Relaxed structures: BaCaSnAs2

In BaCaSnAs2, a fraction x of the As atoms was replaced by P. Every composition used one cell of 10 atoms with 4 of these sites, and the atoms and the lattice relaxed.

BaCaSnAs2 (Cmc21), relaxed in PBEsol (VASP):
{"group": "Cmc2_1", "cell": {"a": 4.112, "b": 17.717, "c": 8.048}, "sites": [["As", "4a", 0, 0.1793, 0.5522], ["As", "4a", 0, 0.4708, 0.4329], ["Ba", "4a", 0, 0.1796, 0.9874], ["Ca", "4a", 0, 0.0241, 0.6643], ["Sn", "4a", 0, 0.379, 0.8601]]}

Ba2Ca2Sn2As3P (Cm), relaxed in PBEsol (VASP):
{"group": "Cm", "cell": {"a": 17.598, "b": 4.082, "c": 8.04, "beta": 90.38}, "sites": [["As", "2a", 0.0291, 0.5, 0.9337], ["As", "2a", 0.1796, 0, 0.5547], ["As", "2a", 0.47, 0, 0.4324], ["Ba", "2a", 0.1825, 0, 0.9925], ["Ba", "2a", 0.3201, 0.5, 0.4783], ["Ca", "2a", 0.0239, 0, 0.6659], ["Ca", "2a", 0.4747, 0.5, 0.1627], ["P", "2a", 0.3227, 0.5, 0.0482], ["Sn", "2a", 0.1205, 0.5, 0.3615], ["Sn", "2a", 0.3771, 0, 0.8638]]}

Ba2Ca2Sn2As3P (Cm), relaxed in r2SCAN (VASP):
{"group": "Cm", "cell": {"a": 17.808, "b": 4.11, "c": 8.223, "beta": 90.22}, "sites": [["As", "2a", 0.0271, 0.5, 0.9304], ["As", "2a", 0.1785, 0, 0.554], ["As", "2a", 0.4719, 0, 0.4296], ["Ba", "2a", 0.1814, 0, 0.9912], ["Ba", "2a", 0.3211, 0.5, 0.4786], ["Ca", "2a", 0.0234, 0, 0.6645], ["Ca", "2a", 0.4752, 0.5, 0.1615], ["P", "2a", 0.3236, 0.5, 0.0495], ["Sn", "2a", 0.121, 0.5, 0.3656], ["Sn", "2a", 0.3768, 0, 0.8688]]}

BaCaSnAsP (Cmc21), relaxed in PBEsol (VASP):
{"group": "Cmc2_1", "cell": {"a": 4.053, "b": 17.486, "c": 8.027}, "sites": [["As", "4a", 0, 0.47, 0.0664], ["Ba", "4a", 0, 0.1827, 0.5154], ["Ca", "4a", 0, 0.0253, 0.8356], ["P", "4a", 0, 0.1775, 0.9504], ["Sn", "4a", 0, 0.3778, 0.6353]]}

BaCaSnAsP (Cmc21), relaxed in r2SCAN (VASP):
{"group": "Cmc2_1", "cell": {"a": 4.081, "b": 17.695, "c": 8.213}, "sites": [["As", "4a", 0, 0.4719, 0.4304], ["Ba", "4a", 0, 0.1815, 0.9845], ["Ca", "4a", 0, 0.0248, 0.6631], ["P", "4a", 0, 0.1766, 0.5498], ["Sn", "4a", 0, 0.3774, 0.869]]}

Ba2Ca2Sn2AsP3 (Cm), relaxed in PBEsol (VASP):
{"group": "Cm", "cell": {"a": 17.392, "b": 4.016, "c": 7.992, "beta": 90.02}, "sites": [["As", "2a", 0.0295, 0.5, 0.4327], ["Ba", "2a", 0.1816, 0, 0.4834], ["Ba", "2a", 0.319, 0.5, 0.9832], ["Ca", "2a", 0.0235, 0, 0.1597], ["Ca", "2a", 0.4755, 0.5, 0.6692], ["P", "2a", 0.1774, 0, 0.0498], ["P", "2a", 0.3224, 0.5, 0.5531], ["P", "2a", 0.4728, 0, 0.9316], ["Sn", "2a", 0.1206, 0.5, 0.8647], ["Sn", "2a", 0.3775, 0, 0.3665]]}

Ba2Ca2Sn2AsP3 (Cm), relaxed in r2SCAN (VASP):
{"group": "Cm", "cell": {"a": 17.607, "b": 4.048, "c": 8.165, "beta": 90.03}, "sites": [["As", "2a", 0.4722, 0, 0.5701], ["Ba", "2a", 0.1802, 0, 0.0171], ["Ba", "2a", 0.3194, 0.5, 0.5168], ["Ca", "2a", 0.0239, 0, 0.3319], ["Ca", "2a", 0.4768, 0.5, 0.8409], ["P", "2a", 0.0255, 0.5, 0.0707], ["P", "2a", 0.1765, 0, 0.447], ["P", "2a", 0.3236, 0.5, 0.9506], ["Sn", "2a", 0.1228, 0.5, 0.6296], ["Sn", "2a", 0.3791, 0, 0.1315]]}

BaCaSnP2 (Cmc21), relaxed in PBEsol (VASP):
{"group": "Cmc2_1", "cell": {"a": 3.981, "b": 17.291, "c": 7.955}, "sites": [["Ba", "4a", 0, 0.1799, 0.9821], ["Ca", "4a", 0, 0.0228, 0.6647], ["P", "4a", 0, 0.1775, 0.5528], ["P", "4a", 0, 0.473, 0.4311], ["Sn", "4a", 0, 0.3792, 0.8663]]}

BaCaSnP2 (Cmc21), relaxed in r2SCAN (VASP):
{"group": "Cmc2_1", "cell": {"a": 4.017, "b": 17.509, "c": 8.119}, "sites": [["Ba", "4a", 0, 0.1793, 0.9814], ["Ca", "4a", 0, 0.0224, 0.664], ["P", "4a", 0, 0.1763, 0.5525], ["P", "4a", 0, 0.4746, 0.429], ["Sn", "4a", 0, 0.379, 0.87]]}
